Relaxed structures: Im-3m Nb(110) on I4/mmm Bi2O2Te(101)

13 cells of Nb(110) on 4 of Bi2O2Te(101), with [1-1-5] along [13-1]; the film is strained by +4.4% and +1.6% in the plane and −4.4% along its normal. The learned potential PET-MAD placed the film on the substrate, for up to three pairs of terminations. DFT then relaxed up to 6 Å on each side of the interface, with the rest of the substrate held and the rest of the film rigid, and the same atoms of each slab alone.

The interface (Bi48Nb65O48Te24), relaxed in r2SCAN+rVV10:
185
Lattice="-5.9695 6.6526 0 -9.9492 -6.6526 0 0 0 46.08" pbc="T T F"
Bi -9.959 -5.154 6.735
Bi -11.949 1.499 6.735
Bi -7.969 1.499 6.735
Bi -3.989 1.499 6.735
O -11.94 -4.007 6.992
O -7.961 -4.007 6.992
O -9.95 2.646 6.992
O -5.971 2.646 6.992
Te -13.928 -0.717 7.665
Te -9.949 -0.717 7.665
Te -5.969 -0.717 7.665
Te -1.989 -0.717 7.665
O -9.95 -4.393 8.781
O -11.939 2.259 8.781
O -7.96 2.26 8.781
O -3.98 2.26 8.781
Bi -11.941 -3.235 9.012
Bi -7.961 -3.235 9.012
Bi -9.951 3.418 9.012
Bi -5.971 3.418 9.012
Bi -9.95 -6.176 10.332
Bi -11.94 0.477 10.332
Bi -7.96 0.477 10.332
Bi -3.98 0.477 10.332
O -7.958 -4.953 10.64
O -9.948 1.7 10.64
O -5.968 1.7 10.64
O -1.988 1.7 10.64
Te -13.929 -1.891 11.574
Te -9.949 -1.891 11.574
Te -5.97 -1.891 11.574
Te -7.959 4.761 11.574
O -9.949 -5.515 12.523
O -11.939 1.138 12.523
O -7.959 1.137 12.523
O -3.98 1.138 12.523
Bi -11.939 -4.343 12.891
Bi -7.959 -4.343 12.891
Bi -9.949 2.31 12.891
Bi -5.97 2.31 12.891
Bi -11.939 -0.63 14.054
Bi -7.959 -0.63 14.054
Bi -3.98 -0.63 14.054
Bi -5.969 6.022 14.054
O -13.929 0.542 14.422
O -9.949 0.542 14.422
O -5.969 0.542 14.422
O -1.99 0.542 14.422
Te -9.949 -3.082 15.371
Te -5.969 -3.082 15.371
Te -7.959 3.571 15.371
Te -3.98 3.571 15.371
O -11.939 -0.053 16.32
O -7.959 -0.053 16.32
O -3.98 -0.053 16.32
O -5.969 6.6 16.32
Bi -13.929 1.12 16.688
Bi -9.949 1.12 16.688
Bi -5.969 1.12 16.688
Bi -1.99 1.12 16.688
Bi -11.939 -1.821 17.852
Bi -7.959 -1.821 17.852
Bi -3.98 -1.821 17.852
Bi -5.97 4.832 17.852
O -13.929 -0.648 18.219
O -9.949 -0.648 18.219
O -5.97 -0.648 18.219
O -1.99 -0.648 18.219
Te -9.949 -4.272 19.169
Te -11.939 2.381 19.169
Te -7.959 2.381 19.169
Te -3.98 2.381 19.169
O -11.939 -1.243 20.118
O -7.959 -1.243 20.118
O -3.98 -1.243 20.118
O -5.969 5.409 20.118
Bi -13.929 -0.071 20.486
Bi -9.949 -0.071 20.486
Bi -5.97 -0.071 20.486
Bi -1.99 -0.07 20.486
Bi -11.939 -3.011 21.649
Bi -7.959 -3.011 21.649
Bi -9.949 3.642 21.649
Bi -5.97 3.642 21.649
O -13.929 -1.838 22.017
O -9.949 -1.838 22.017
O -5.969 -1.838 22.017
O -7.959 4.814 22.017
Te -9.981 -5.437 22.999
Te -11.963 1.206 23.006
Te -7.955 1.193 22.971
Te -3.949 1.184 22.969
O -11.955 -2.323 23.837
O -5.937 4.279 23.842
O -7.976 -2.317 23.861
O -3.958 -2.38 23.983
Bi -13.926 -1.268 24.239
Bi -5.954 -1.297 24.235
Bi -9.941 -1.233 24.242
Bi -2.015 -1.335 24.284
Bi -11.92 -4.084 25.245
Bi -5.929 2.481 25.196
Bi -7.943 -4.136 25.298
O -10.031 -3.001 25.536
O -3.952 3.64 25.546
O -6.075 -3.017 25.582
O -7.787 3.565 25.595
Bi -9.951 2.846 25.972
Bi -3.395 -1.295 27.71
Bi -12.861 0.42 27.845
Bi -6.469 -0.501 27.869
Te -9.751 0.135 28.009
Bi -6.059 5.567 27.993
Te -8.163 -3.149 28.223
Te -5.174 2.214 28.229
Te -1.538 1.579 28.337
O -8.188 2.621 29.272
O -11.126 3.065 29.271
O -11.117 -2.418 29.411
O -13.743 -2.098 29.409
Nb -5.158 -1.826 30.345
Nb -8.145 -1.093 30.303
Nb -3.817 0.757 30.266
Nb -9.814 1.956 30.333
Nb -6.765 -4.324 30.355
Nb -9.736 -3.635 30.425
Nb -11.06 -0.716 30.419
Nb -6.882 1.413 30.365
Nb -8.239 4.331 30.363
Nb -12.583 -3.27 30.544
Nb -13.935 -0.326 30.463
Nb -5.441 3.884 30.519
Nb -0.854 0.267 30.608
Nb -7.393 -2.701 32.62
Nb -3.129 -0.707 32.639
Nb -6.043 -0.203 32.642
Nb -8.931 0.324 32.649
Nb -8.74 -5.26 32.668
Nb -10.286 -2.202 32.736
Nb -11.804 0.885 32.659
Nb -1.727 1.825 32.74
Nb -4.662 2.292 32.678
Nb -7.584 2.862 32.724
Nb -10.469 3.423 32.705
Nb -13.201 -1.722 32.778
Nb -6.184 5.422 32.756
Nb -6.602 -4.269 34.874
Nb -9.511 -3.757 34.874
Nb -12.419 -3.245 34.874
Nb -5.225 -1.71 34.874
Nb -8.133 -1.198 34.874
Nb -11.041 -0.686 34.874
Nb -13.949 -0.175 34.874
Nb -0.939 0.337 34.874
Nb -3.847 0.849 34.874
Nb -6.755 1.361 34.874
Nb -9.664 1.872 34.874
Nb -5.378 3.919 34.874
Nb -8.286 4.431 34.874
Nb -8.742 -5.292 37.136
Nb -7.364 -2.733 37.136
Nb -10.273 -2.221 37.136
Nb -13.181 -1.71 37.136
Nb -3.079 -0.686 37.136
Nb -5.987 -0.174 37.136
Nb -8.895 0.337 37.136
Nb -11.803 0.849 37.136
Nb -1.701 1.872 37.136
Nb -4.609 2.384 37.136
Nb -7.518 2.896 37.136
Nb -10.426 3.408 37.136
Nb -6.14 5.455 37.136
Nb -6.596 -4.27 39.271
Nb -9.505 -3.758 39.271
Nb -12.413 -3.246 39.271
Nb -5.219 -1.711 39.271
Nb -8.127 -1.199 39.271
Nb -11.035 -0.688 39.271
Nb -13.944 -0.176 39.271
Nb -0.933 0.336 39.271
Nb -3.841 0.848 39.271
Nb -6.749 1.359 39.271
Nb -9.658 1.871 39.271
Nb -5.372 3.918 39.271
Nb -8.28 4.43 39.271

The strained slab of Im-3m Nb(110) alone (Nb65), relaxed in r2SCAN+rVV10:
65
Lattice="-5.9695 6.6526 0 -9.9492 -6.6526 0 0 0 22.4" pbc="T T F"
Nb -6.631 -4.303 6.799
Nb -9.54 -3.792 6.801
Nb -12.446 -3.279 6.798
Nb -5.254 -1.745 6.798
Nb -8.159 -1.23 6.8
Nb -11.072 -0.722 6.799
Nb -13.979 -0.209 6.797
Nb -0.966 0.302 6.799
Nb -3.877 0.815 6.799
Nb -6.785 1.326 6.797
Nb -9.691 1.837 6.799
Nb -5.404 3.886 6.801
Nb -8.318 4.397 6.8
Nb -8.776 -5.326 8.939
Nb -7.399 -2.766 8.94
Nb -10.307 -2.254 8.94
Nb -13.215 -1.743 8.94
Nb -3.114 -0.719 8.94
Nb -6.022 -0.207 8.939
Nb -8.93 0.305 8.939
Nb -11.838 0.816 8.939
Nb -1.736 1.84 8.94
Nb -4.644 2.351 8.94
Nb -7.553 2.864 8.94
Nb -10.461 3.375 8.94
Nb -6.174 5.422 8.94
Nb -6.637 -4.301 11.206
Nb -9.545 -3.789 11.206
Nb -12.453 -3.277 11.206
Nb -5.259 -1.742 11.206
Nb -8.167 -1.23 11.206
Nb -11.075 -0.719 11.206
Nb -13.984 -0.207 11.206
Nb -0.973 0.305 11.206
Nb -3.881 0.817 11.206
Nb -6.79 1.328 11.206
Nb -9.698 1.84 11.206
Nb -5.412 3.887 11.206
Nb -8.32 4.399 11.206
Nb -8.776 -5.324 13.468
Nb -7.399 -2.766 13.468
Nb -10.307 -2.254 13.468
Nb -13.215 -1.742 13.468
Nb -3.113 -0.719 13.468
Nb -6.021 -0.207 13.468
Nb -8.929 0.305 13.468
Nb -11.838 0.817 13.468
Nb -1.735 1.84 13.468
Nb -4.643 2.352 13.468
Nb -7.552 2.864 13.468
Nb -10.46 3.375 13.468
Nb -6.174 5.422 13.468
Nb -6.631 -4.302 15.603
Nb -9.539 -3.79 15.603
Nb -12.447 -3.279 15.603
Nb -5.253 -1.744 15.603
Nb -8.161 -1.232 15.603
Nb -11.07 -0.72 15.603
Nb -13.978 -0.208 15.603
Nb -0.967 0.303 15.603
Nb -3.876 0.815 15.603
Nb -6.784 1.327 15.603
Nb -9.692 1.839 15.603
Nb -5.406 3.886 15.603
Nb -8.314 4.397 15.603
